Relaxed crystal structures

Ca2MgO3 (P-3m1), relaxed in PBE0:
{"group": "P-3m1", "cell": {"a": 3.258, "c": 7.996}, "sites": [["Ca", "2d", "1/3", "2/3", 0.323], ["Mg", "1a", 0, 0, 0], ["O", "1b", 0, 0, 0.5], ["O", "2d", "1/3", "2/3", 0.8534]]}

Ca7Mg4PtO12 (P3m1), relaxed in PBE0:
{"group": "P3m1", "cell": {"a": 6.466, "c": 7.994}, "sites": [["Ca", "1a", 0, 0, 0], ["Ca", "3d", 0.1665, 0.8335, 0.3608], ["Ca", "3d", 0.5007, 0.4993, 0.009], ["Mg", "1b", "1/3", "2/3", 0.6901], ["Mg", "3d", 0.8306, 0.1694, 0.6794], ["Pt", "1c", "2/3", "1/3", 0.3522], ["O", "1a", 0, 0, 0.5368], ["O", "1b", "1/3", "2/3", 0.1843], ["O", "1c", "2/3", "1/3", 0.8306], ["O", "3d", 0.168, 0.832, 0.8292], ["O", "3d", 0.5015, 0.4985, 0.5387], ["O", "3d", 0.8356, 0.1644, 0.1802]]}

Ca7Mg4NiO12 (P3m1), relaxed in PBE0:
{"group": "P3m1", "cell": {"a": 6.441, "c": 7.913}, "sites": [["Ca", "1a", 0, 0, 0], ["Ca", "3d", 0.1666, 0.8334, 0.3578], ["Ca", "3d", 0.5013, 0.4987, 0.0068], ["Mg", "1b", "1/3", "2/3", 0.6868], ["Mg", "3d", 0.8296, 0.1704, 0.6734], ["Ni", "1c", "2/3", "1/3", 0.3514], ["O", "1a", 0, 0, 0.5342], ["O", "1b", "1/3", "2/3", 0.1792], ["O", "1c", "2/3", "1/3", 0.8265], ["O", "3d", 0.168, 0.832, 0.8251], ["O", "3d", 0.5077, 0.4923, 0.5263], ["O", "3d", 0.8287, 0.1713, 0.1856]]}

Ca7Mg4AuO12 (Cm), relaxed in PBE0:
{"group": "Cm", "cell": {"a": 11.37, "b": 6.429, "c": 8.037, "beta": 92.09}, "sites": [["Ca", "2a", 0, 0, 0], ["Ca", "2a", 0.1617, 0, 0.3645], ["Ca", "2a", 0.4937, 0, 0.011], ["Ca", "4b", 0.2471, 0.2551, 0.0113], ["Ca", "4b", 0.4112, 0.2511, 0.362], ["Mg", "2a", 0.3283, 0, 0.6954], ["Mg", "2a", 0.8239, 0, 0.6844], ["Mg", "4b", 0.0739, 0.2577, 0.6815], ["Au", "2a", 0.6614, 0, 0.3554], ["O", "2a", 0.1644, 0, 0.8281], ["O", "2a", 0.3274, 0, 0.187], ["O", "2a", 0.475, 0, 0.5553], ["O", "2a", 0.6557, 0, 0.8334], ["O", "2a", 0.8496, 0, 0.1668], ["O", "2a", 0.9963, 0, 0.5383], ["O", "4b", 0.0822, 0.2547, 0.1868], ["O", "4b", 0.2392, 0.264, 0.5357], ["O", "4b", 0.4073, 0.2522, 0.8335]]}

SrCa7Mg4O12 (P3m1), relaxed in revTPSS:
{"group": "P3m1", "cell": {"a": 6.585, "c": 8.075}, "sites": [["Sr", "1a", 0, 0, 0], ["Ca", "1b", "1/3", "2/3", 0.3564], ["Ca", "3d", 0.5, 0.5, 0.0029], ["Ca", "3d", 0.8327, 0.1673, 0.3579], ["Mg", "1c", "2/3", "1/3", 0.6808], ["Mg", "3d", 0.1685, 0.8315, 0.6757], ["O", "1a", 0, 0, 0.5325], ["O", "1b", "1/3", "2/3", 0.8268], ["O", "1c", "2/3", "1/3", 0.1783], ["O", "3d", 0.1702, 0.8298, 0.1842], ["O", "3d", 0.4994, 0.5006, 0.5314], ["O", "3d", 0.8282, 0.1718, 0.8209]]}

BaCa7Mg4O12 (P3m1), relaxed in PBE0:
{"group": "P3m1", "cell": {"a": 6.623, "c": 8.134}, "sites": [["Ba", "1a", 0, 0, 0], ["Ca", "1b", "1/3", "2/3", 0.3601], ["Ca", "3d", 0.5002, 0.4998, 0.0071], ["Ca", "3d", 0.8322, 0.1678, 0.3635], ["Mg", "1c", "2/3", "1/3", 0.6861], ["Mg", "3d", 0.171, 0.829, 0.6751], ["O", "1a", 0, 0, 0.5363], ["O", "1b", "1/3", "2/3", 0.8315], ["O", "1c", "2/3", "1/3", 0.1808], ["O", "3d", 0.1734, 0.8266, 0.1934], ["O", "3d", 0.4982, 0.5018, 0.5341], ["O", "3d", 0.8228, 0.1772, 0.8193]]}

Ca7Mg4VO12 (P3m1), relaxed in PBE0:
{"group": "P3m1", "cell": {"a": 6.449, "c": 7.931}, "sites": [["Ca", "1a", 0, 0, 0], ["Ca", "3d", 0.1667, 0.8333, 0.3563], ["Ca", "3d", 0.5011, 0.4989, 0.0046], ["Mg", "1b", "1/3", "2/3", 0.684], ["Mg", "3d", 0.8305, 0.1695, 0.6736], ["V", "1c", "2/3", "1/3", 0.3504], ["O", "1a", 0, 0, 0.5327], ["O", "1b", "1/3", "2/3", 0.1779], ["O", "1c", "2/3", "1/3", 0.8252], ["O", "3d", 0.1678, 0.8322, 0.8238], ["O", "3d", 0.5068, 0.4932, 0.5261], ["O", "3d", 0.8293, 0.1707, 0.1831]]}

Ca7Mg4CdO12 (P3m1), relaxed in PBE0:
{"group": "P3m1", "cell": {"a": 6.496, "c": 7.996}, "sites": [["Ca", "1a", 0, 0, 0], ["Ca", "3d", 0.1666, 0.8334, 0.3573], ["Ca", "3d", 0.5002, 0.4998, 0.0041], ["Mg", "1b", "1/3", "2/3", 0.6832], ["Mg", "3d", 0.8318, 0.1682, 0.6781], ["Cd", "1c", "2/3", "1/3", 0.3527], ["O", "1a", 0, 0, 0.5332], ["O", "1b", "1/3", "2/3", 0.1807], ["O", "1c", "2/3", "1/3", 0.8272], ["O", "3d", 0.1674, 0.8326, 0.8264], ["O", "3d", 0.5004, 0.4996, 0.5347], ["O", "3d", 0.8349, 0.1651, 0.1783]]}

Ca7Mg4PdO12 (P3m1), relaxed in PBE0:
{"group": "P3m1", "cell": {"a": 6.466, "c": 7.973}, "sites": [["Ca", "1a", 0, 0, 0], ["Ca", "3d", 0.1666, 0.8334, 0.3596], ["Ca", "3d", 0.5008, 0.4992, 0.0076], ["Mg", "1b", "1/3", "2/3", 0.6881], ["Mg", "3d", 0.8305, 0.1695, 0.6778], ["Pd", "1c", "2/3", "1/3", 0.3527], ["O", "1a", 0, 0, 0.5356], ["O", "1b", "1/3", "2/3", 0.1826], ["O", "1c", "2/3", "1/3", 0.8291], ["O", "3d", 0.1679, 0.8321, 0.8278], ["O", "3d", 0.5025, 0.4975, 0.5354], ["O", "3d", 0.8341, 0.1659, 0.1811]]}

Ca7Mg4PdO12 (Cm), no spin, relaxed in PBE0:
{"group": "Cm", "cell": {"a": 11.354, "b": 6.399, "c": 8.012, "beta": 92.91}, "sites": [["Ca", "2a", 0, 0, 0], ["Ca", "2a", 0.1583, 0, 0.3662], ["Ca", "2a", 0.491, 0, 0.0149], ["Ca", "4b", 0.2449, 0.258, 0.0139], ["Ca", "4b", 0.4073, 0.2515, 0.3626], ["Mg", "2a", 0.3259, 0, 0.7019], ["Mg", "2a", 0.8191, 0, 0.6832], ["Mg", "4b", 0.0696, 0.2604, 0.6799], ["Pd", "2a", 0.6575, 0, 0.3572], ["O", "2a", 0.1633, 0, 0.8264], ["O", "2a", 0.3237, 0, 0.1868], ["O", "2a", 0.4654, 0, 0.5581], ["O", "2a", 0.6508, 0, 0.8339], ["O", "2a", 0.8531, 0, 0.1643], ["O", "2a", 0.9929, 0, 0.5399], ["O", "4b", 0.0838, 0.2661, 0.1953], ["O", "4b", 0.2297, 0.2778, 0.5268], ["O", "4b", 0.4033, 0.2535, 0.8346]]}
